Relaxed surfaces of Ca3GeO (Pm-3m)

Miller indices refer to the conventional cell with roughly a = 4.7 Å. A slab's termination, or an adsorbate's site, needn't be the most stable one. Unless it was free, the lattice is the bulk crystal's, which may come from another functional.

A (110) slab (15 Ca, 5 Ge and 5 O atoms), relaxed in r2SCAN:
25
Lattice="4.7048 0 0 0 6.6536 0 0 0 31.6541" pbc="T T F"
Ca 2.352 2.14 7.946
Ca 0 6.536 9.143
O 2.352 0.169 9.159
Ge 0 3.189 9.327
Ca 2.352 4.817 10.585
Ca 2.352 1.449 11.048
Ca 0 3.341 12.5
O 2.352 3.307 12.506
Ge 0 6.584 12.506
Ca 2.352 5.038 14.087
Ca 2.352 1.725 14.233
O 2.352 0.003 15.827
Ge 0 3.303 15.827
Ca 0 6.598 15.827
Ca 2.352 1.725 17.421
Ca 2.352 5.038 17.567
O 2.352 3.307 19.148
Ge 0 6.584 19.148
Ca 0 3.341 19.154
Ca 2.352 1.449 20.606
Ca 2.352 4.817 21.069
Ge 0 3.189 22.327
O 2.352 0.169 22.495
Ca 0 6.536 22.511
Ca 2.352 2.14 23.708

A (211) slab (18 Ca, 6 Ge and 6 O atoms), relaxed in r2SCAN:
30
Lattice="6.6536 0 0 0 8.149 0 0 0 26.5444" pbc="T T F"
Ca 6.583 0.279 7.202
Ca 3.228 2.291 8.623
O 6.541 6.848 8.595
Ge 6.541 2.795 8.658
Ca 1.477 5.472 9.316
Ca 4.935 5.484 9.295
O 3.217 4.056 10.25
Ca 6.531 0.048 10.405
Ge 3.208 8.108 10.51
Ca 1.542 2.784 11.423
Ca 4.906 2.806 11.42
Ca 3.217 5.508 12.192
Ge 6.542 5.433 12.317
O 6.54 1.399 12.364
Ca 4.865 0.011 13.271
Ca 1.539 8.138 13.273
Ge 3.215 2.716 14.228
O 3.213 6.75 14.18
Ca 6.544 2.641 14.352
Ca 1.579 5.343 15.124
Ca 4.869 5.365 15.122
Ge 6.535 0.041 16.034
Ca 3.204 8.101 16.139
O 6.544 4.093 16.295
Ca 1.609 2.665 17.249
Ca 4.804 2.677 17.228
O 3.214 1.301 17.95
Ge 3.214 5.354 17.886
Ca 6.555 5.858 17.922
Ca 3.256 7.87 19.343

A (100) slab (9 Ca, 3 Ge and 3 O atoms), relaxed in r2SCAN with the first 5 atoms held:
15
Lattice="4.7048 0 0 0 4.7048 0 0 0 26.7821" pbc="T T F"
Ge 0 0 12.215
Ca 2.352 2.352 12.215
Ca 2.352 0 14.567
Ca 0 2.352 14.567
O 2.352 2.352 14.567
Ca 2.352 2.352 7.37
Ge 0 0 7.821
Ca 2.352 0 9.833
Ca 0 2.352 9.833
O 2.352 2.352 9.871
Ca 2.352 2.352 16.923
Ge 0 0 16.982
O 2.352 2.352 19.197
Ca 2.352 0 19.288
Ca 0 2.352 19.288

A (100) slab (18 Ca, 6 Ge and 6 O atoms), relaxed in r2SCAN:
30
Lattice="4.7048 0 0 0 9.4097 0 0 0 29.1345" pbc="T T F"
Ca 0 6.588 7.729
O 2.352 7.093 7.67
Ca 2.352 9.219 7.888
Ge 0 0.021 9.77
Ca 2.352 2.817 9.762
Ca 2.352 6.713 9.91
Ge 0 4.767 10.176
Ca 2.352 0.051 12.03
Ca 0 2.383 12.141
O 2.352 2.415 12.15
Ca 0 7.128 12.267
O 2.352 7.104 12.267
Ca 2.352 4.751 12.409
Ge 0 0.062 14.473
Ca 2.352 2.395 14.534
Ca 2.352 7.1 14.6
Ge 0 4.767 14.662
Ca 2.352 0.046 16.726
Ca 0 2.423 16.868
O 2.352 2.399 16.868
Ca 0 7.088 16.994
O 2.352 7.12 16.985
Ca 2.352 4.756 17.105
Ge 0 0.062 18.958
Ca 2.352 2.008 19.225
Ge 0 4.725 19.364
Ca 2.352 7.522 19.372
Ca 2.352 4.514 21.246
Ca 0 1.883 21.405
O 2.352 2.388 21.464

A (310) slab (42 Ca, 14 Ge and 14 O atoms), relaxed in r2SCAN with the first 26 atoms held:
70
Lattice="9.4097 0 0 0 14.878 0 0 0 25.4346" pbc="T T F"
Ca 0 4.463 11.229
O 2.352 4.463 11.229
Ca 4.705 4.463 11.229
O 7.057 4.463 11.229
Ge 0 11.902 11.229
Ge 4.705 11.902 11.229
Ca 2.352 2.232 11.973
Ca 7.057 2.232 11.973
Ca 2.352 9.671 11.973
Ca 7.057 9.671 11.973
Ca 0 0 12.717
O 2.352 0 12.717
Ca 4.705 0 12.717
O 7.057 0 12.717
Ge 0 7.439 12.717
Ge 4.705 7.439 12.717
Ca 2.352 5.207 13.461
Ca 7.057 5.207 13.461
Ca 2.352 12.646 13.461
Ca 7.057 12.646 13.461
Ge 0 2.976 14.205
Ge 4.705 2.976 14.205
Ca 0 10.415 14.205
O 2.352 10.415 14.205
Ca 4.705 10.415 14.205
O 7.057 10.415 14.205
Ca 2.352 7.551 7.531
Ca 2.352 0.858 7.963
O 2.352 13.548 8.325
Ca 4.85 13.598 8.31
Ca 9.264 13.598 8.31
O 7.057 13.258 8.427
Ge 0.078 6.019 8.653
Ge 4.626 6.019 8.653
Ca 7.057 3.681 8.842
Ca 2.352 4.026 8.933
Ca 2.352 11.235 8.977
Ca 7.057 11.196 9.181
Ca 4.745 8.839 9.723
Ca 9.369 8.839 9.723
O 2.352 8.975 9.669
Ge 0.066 1.478 9.818
Ge 4.638 1.478 9.818
O 7.057 9.025 9.861
Ca 7.057 6.701 10.275
Ca 7.057 14.34 10.405
Ca 2.352 14.051 10.571
Ca 2.352 6.755 10.66
Ca 7.057 8.123 14.775
Ca 7.057 0.827 14.863
Ca 2.352 0.538 15.03
Ca 2.352 8.177 15.159
O 2.352 5.853 15.574
Ge 4.771 13.4 15.616
Ge 9.343 13.4 15.616
Ca 0.04 6.039 15.711
Ca 4.665 6.039 15.711
O 7.057 5.903 15.766
Ca 2.352 3.682 16.254
Ca 7.057 3.643 16.457
Ca 7.057 10.852 16.502
Ca 2.352 11.197 16.593
Ge 4.783 8.859 16.782
Ge 9.331 8.859 16.782
O 2.352 1.62 17.008
Ca 0.146 1.28 17.125
Ca 4.559 1.28 17.125
O 7.057 1.33 17.109
Ca 7.057 14.02 17.472
Ca 7.057 7.327 17.903
